Relaxed point defects in Nb6FeRh (Pm-3)

Each is one defect in a periodic cell, named by the atoms that it adds and removes. Nearby atoms may have rearranged, and its site needn't be the most stable one. Unless it was free, the lattice is the bulk crystal's, which may come from another functional.

One Rh vacancy (Fe8Nb48Rh7), relaxed in r2SCAN:
63
Lattice="0 0 -10.2572 0 10.2572 0 10.2572 0 0" pbc="T T T"
Nb 7.693 1.275 -10.247
Nb 7.693 3.853 -10.247
Nb 0 2.565 -8.992
Nb 5.128 2.564 -8.992
Nb 0.01 7.693 -8.982
Nb 5.119 7.693 -8.982
Nb 1.265 0 -7.693
Nb 3.864 0 -7.693
Rh 7.693 2.564 -7.693
Nb 1.265 5.128 -7.693
Nb 3.864 5.128 -7.693
Nb 6.404 5.139 -7.693
Nb 8.981 5.139 -7.693
Rh 2.564 7.693 -7.693
Rh 7.693 7.693 -7.693
Nb 6.404 10.247 -7.693
Nb 8.981 10.247 -7.693
Nb 0 2.564 -6.394
Nb 5.128 2.565 -6.394
Nb 0.01 7.693 -6.404
Nb 5.119 7.693 -6.404
Fe 0 0 -5.129
Fe 5.128 0.001 -5.129
Nb 2.564 1.265 -5.129
Nb 7.693 1.275 -5.138
Nb 2.565 3.864 -5.129
Nb 7.693 3.853 -5.138
Fe 0.001 5.128 -5.129
Fe 5.128 5.128 -5.129
Nb 2.564 6.404 -5.118
Nb 7.693 6.408 -5.129
Nb 2.564 8.981 -5.118
Nb 7.693 8.978 -5.129
Nb 5.139 2.564 -3.853
Nb 10.247 2.564 -3.853
Nb 0.001 7.693 -3.849
Nb 5.128 7.693 -3.849
Nb 1.275 0.01 -2.564
Nb 3.853 0.01 -2.564
Nb 6.408 0.001 -2.564
Nb 8.978 0.001 -2.564
Rh 2.564 2.564 -2.564
Rh 7.693 2.564 -2.564
Nb 1.275 5.119 -2.564
Nb 3.853 5.119 -2.564
Nb 6.408 5.128 -2.564
Nb 8.978 5.128 -2.564
Rh 2.564 7.693 -2.564
Rh 7.693 7.693 -2.564
Nb 5.139 2.564 -1.276
Nb 10.247 2.564 -1.276
Nb 0.001 7.693 -1.279
Nb 5.128 7.693 -1.279
Fe 0.001 0.001 0.001
Fe 5.128 0 0
Nb 2.565 1.265 0
Nb 2.564 3.864 0
Fe 0 5.128 0
Fe 5.128 5.128 0.001
Nb 2.564 6.404 -0.011
Nb 7.693 6.408 0.001
Nb 2.564 8.981 -0.011
Nb 7.693 8.978 0.001
